Relaxed structures from a DFT study of the Lomer edge dislocation in BP (F-43m)

They can include metastable forms and reference structures, such as a clean host or a free molecule. Learned potentials proposed many of the starting structures, and made any amorphous part.

A clean dipole's atoms and cell (140 B and 140 P atoms), relaxed in r2SCAN:
280
Lattice="16.9255 -16.0765 -1.5937 15.3228 16.0765 1.5945 0 0 6.4152" pbc="T T T"
B 16.913 -15.507 0.014
P 15.356 -14.351 0.014
B 13.98 -10.918 0.01
B 17.191 -10.932 0.012
B 20.428 -10.934 0.013
P 15.608 -9.8 0.011
P 18.841 -9.791 0.013
P 22.088 -9.795 0.013
P 12.433 -9.739 0.008
B 10.82 -6.403 0.01
B 14.022 -6.433 0.014
B 17.255 -6.413 0.013
B 7.66 -6.297 0.009
B 20.502 -6.301 0.015
B 23.771 -6.294 0.015
P 12.392 -5.332 0.016
P 15.629 -5.332 0.01
P 6.076 -5.163 0.016
P 9.259 -5.229 0.01
P 18.835 -5.212 0.015
P 22.145 -5.125 0.017
P 25.422 -5.147 0.015
B 13.778 -2.201 0.007
B 7.752 -1.857 -0.042
B 10.766 -1.905 -0.017
B 16.78 -1.926 0.009
B 4.636 -1.739 0.005
B 19.935 -1.701 0.02
B 27.233 -1.677 0.012
B 30.479 -1.719 0.009
B 23.902 -1.512 -0.036
P 12.37 -0.921 0.004
P 15.116 -0.931 0.005
P 3.1 -0.58 0.005
P 6.28 -0.628 0.002
P 28.921 -0.559 0.006
P 17.913 -0.458 -0.004
P 25.664 -0.499 -0.008
B 17.401 0.747 1.546
B 15.474 -13.211 1.616
B 18.692 -13.22 1.617
P 13.925 -12.055 1.612
P 17.127 -12.073 1.615
P 20.367 -12.084 1.615
B 15.633 -8.673 1.615
B 12.432 -8.636 1.613
B 18.873 -8.646 1.617
B 22.112 -8.625 1.618
B 9.254 -8.542 1.608
P 10.846 -7.49 1.609
P 14.037 -7.545 1.613
P 17.258 -7.543 1.616
P 20.499 -7.468 1.618
P 23.751 -7.464 1.62
B 12.332 -4.238 1.614
B 15.574 -4.243 1.621
B 9.248 -4.124 1.611
B 18.768 -4.067 1.626
B 6.12 -4.026 1.61
B 25.447 -3.954 1.61
B 22.125 -3.915 1.588
P 13.921 -3.22 1.612
P 10.782 -2.992 1.611
P 17.065 -2.999 1.615
P 4.567 -2.872 1.61
P 7.741 -2.919 1.609
P 20.352 -2.85 1.592
P 27.145 -2.842 1.608
P 23.794 -2.707 1.579
B 12.796 0.107 1.609
B 14.599 0.087 1.603
B 6.473 0.509 1.608
B 3.219 0.56 1.608
B 25.692 0.643 1.599
B 28.994 0.586 1.608
B 20.415 0.916 1.595
P 8.232 1.549 1.607
P 1.664 1.714 1.608
P 4.917 1.681 1.608
P 15.574 1.704 1.58
P 11.819 1.75 1.608
P 27.437 1.774 1.608
P 24.248 2.036 1.601
P 18.735 2.066 1.571
P 21.82 2.194 1.633
B 6.768 5.103 1.607
B 10.052 5.073 1.606
B 13.412 5.092 1.606
B 16.651 5.256 1.608
B 26.152 5.266 1.603
B 19.856 5.414 1.603
B 23.014 5.399 1.596
P 11.722 6.217 1.606
P 8.426 6.253 1.606
P 14.985 6.317 1.607
P 24.601 6.449 1.597
P 18.205 6.451 1.601
P 21.422 6.522 1.601
B 10.116 9.747 1.608
B 13.363 9.745 1.603
B 16.589 9.79 1.603
B 19.788 9.813 1.608
P 11.762 10.9 1.602
P 14.994 10.914 1.602
P 18.208 10.941 1.602
B 16.771 14.355 1.601
P 15.217 15.503 1.6
B 16.937 -15.507 3.222
P 15.395 -14.354 3.221
B 13.973 -10.922 3.219
B 17.188 -10.934 3.221
B 20.428 -10.937 3.221
P 15.606 -9.801 3.22
P 18.84 -9.793 3.221
P 22.088 -9.796 3.221
P 12.426 -9.745 3.217
B 10.816 -6.407 3.212
B 14.016 -6.439 3.212
B 17.249 -6.418 3.219
B 7.659 -6.299 3.212
B 20.495 -6.294 3.22
B 23.757 -6.273 3.219
P 12.387 -5.336 3.207
P 15.619 -5.343 3.216
P 6.076 -5.164 3.204
P 9.257 -5.23 3.211
P 18.822 -5.217 3.221
P 22.115 -5.083 3.22
P 25.415 -5.135 3.214
B 13.817 -2.194 3.214
B 10.782 -1.909 3.24
B 16.894 -1.883 3.214
B 20.441 -1.897 3.24
B 24.126 -1.755 3.239
B 4.638 -1.739 3.213
B 27.232 -1.691 3.21
B 30.476 -1.722 3.212
P 12.39 -0.922 3.216
P 15.152 -0.901 3.215
P 3.101 -0.579 3.213
P 6.284 -0.628 3.216
P 28.918 -0.557 3.214
P 25.651 -0.485 3.222
P 17.761 -0.201 3.202
P 20.019 -0.082 3.226
B 8.334 2.717 3.197
B 5.018 2.83 3.209
B 11.752 2.815 3.21
B 15.271 2.815 3.205
B 27.609 2.911 3.209
B 18.462 3.116 3.209
B 24.522 3.111 3.206
B 21.537 3.266 3.2
P 6.726 3.929 3.212
P 10.036 3.898 3.21
P 13.475 3.909 3.206
P 16.739 4.114 3.205
P 26.129 4.152 3.199
P 19.925 4.329 3.2
P 23.054 4.361 3.229
B 8.444 7.428 3.213
B 11.722 7.397 3.209
B 14.968 7.469 3.209
B 18.187 7.56 3.207
B 21.394 7.613 3.202
P 10.095 8.57 3.21
P 13.34 8.585 3.208
P 16.568 8.653 3.208
P 19.777 8.698 3.203
P 22.994 8.682 3.204
B 11.807 12.059 3.206
B 15.047 12.06 3.205
B 18.258 12.073 3.205
P 13.471 13.207 3.204
P 16.692 13.213 3.204
B 7.758 -1.856 3.257
P 9.288 -0.723 3.667
B 15.473 -13.212 4.825
B 18.692 -13.22 4.826
P 13.924 -12.056 4.826
P 17.127 -12.074 4.826
P 20.367 -12.085 4.827
B 15.631 -8.669 4.823
B 12.432 -8.632 4.82
B 18.873 -8.645 4.823
B 22.112 -8.624 4.823
B 9.257 -8.535 4.821
P 10.848 -7.483 4.821
P 14.034 -7.539 4.821
P 17.259 -7.541 4.824
P 20.5 -7.467 4.824
P 23.751 -7.461 4.821
B 12.359 -4.277 4.817
B 15.578 -4.243 4.812
B 6.078 -4.08 4.817
B 9.246 -4.14 4.817
B 18.767 -4.073 4.819
B 25.457 -3.984 4.825
P 13.924 -3.224 4.818
P 10.829 -3.058 4.819
P 7.671 -3.008 4.816
P 17.068 -2.998 4.818
P 4.56 -2.879 4.817
P 23.828 -2.774 4.849
P 27.138 -2.84 4.823
B 12.791 0.103 4.818
B 14.579 0.084 4.823
B 6.439 0.513 4.816
B 3.221 0.561 4.816
B 29.072 0.586 4.817
B 25.927 0.66 4.818
P 8.16 1.592 4.816
P 1.673 1.715 4.815
P 4.902 1.694 4.815
P 15.537 1.701 4.832
P 11.831 1.752 4.815
P 27.557 1.759 4.813
P 24.556 1.978 4.795
P 21.606 2.151 4.755
B 6.766 5.103 4.815
B 10.052 5.071 4.814
B 13.415 5.088 4.811
B 16.66 5.249 4.811
B 26.137 5.258 4.811
B 19.869 5.408 4.81
B 23.009 5.438 4.81
P 8.427 6.25 4.814
P 11.724 6.215 4.812
P 14.99 6.313 4.81
P 18.212 6.445 4.812
P 21.416 6.536 4.808
P 24.604 6.461 4.812
B 13.36 9.747 4.812
B 10.109 9.751 4.808
B 16.588 9.791 4.81
B 19.789 9.81 4.802
P 11.759 10.902 4.811
P 14.993 10.914 4.81
P 18.208 10.94 4.808
B 16.77 14.355 4.807
P 15.216 15.504 4.807
B 22.132 -3.93 4.856
P 20.345 -2.862 4.87
B 17.324 0.751 4.852
B 20.192 0.963 4.854
P 18.624 2.071 4.858
B 23.032 0.973 4.99
P 9.277 -0.723 5.966
B 22.751 -0.294 5.976
P 20.861 -0.089 6.377
B 8.333 2.718 6.433
B 5.017 2.829 6.421
B 11.749 2.816 6.42
B 15.241 2.839 6.416
B 27.606 2.908 6.418
B 24.52 3.108 6.408
B 18.437 3.165 6.427
B 21.527 3.216 6.406
P 6.725 3.929 6.418
P 10.035 3.898 6.418
P 13.465 3.919 6.419
P 16.719 4.133 6.423
P 26.128 4.15 6.423
P 19.932 4.328 6.42
P 23.04 4.339 6.381
B 8.443 7.429 6.415
B 11.723 7.397 6.415
B 14.972 7.466 6.415
B 18.19 7.566 6.413
B 21.394 7.615 6.415
P 10.093 8.573 6.415
P 13.342 8.583 6.414
P 16.569 8.654 6.413
P 19.783 8.707 6.414
P 22.994 8.686 6.414
B 11.804 12.064 6.414
B 15.043 12.062 6.413
B 18.252 12.072 6.412
P 13.467 13.21 6.413
P 16.688 13.214 6.412
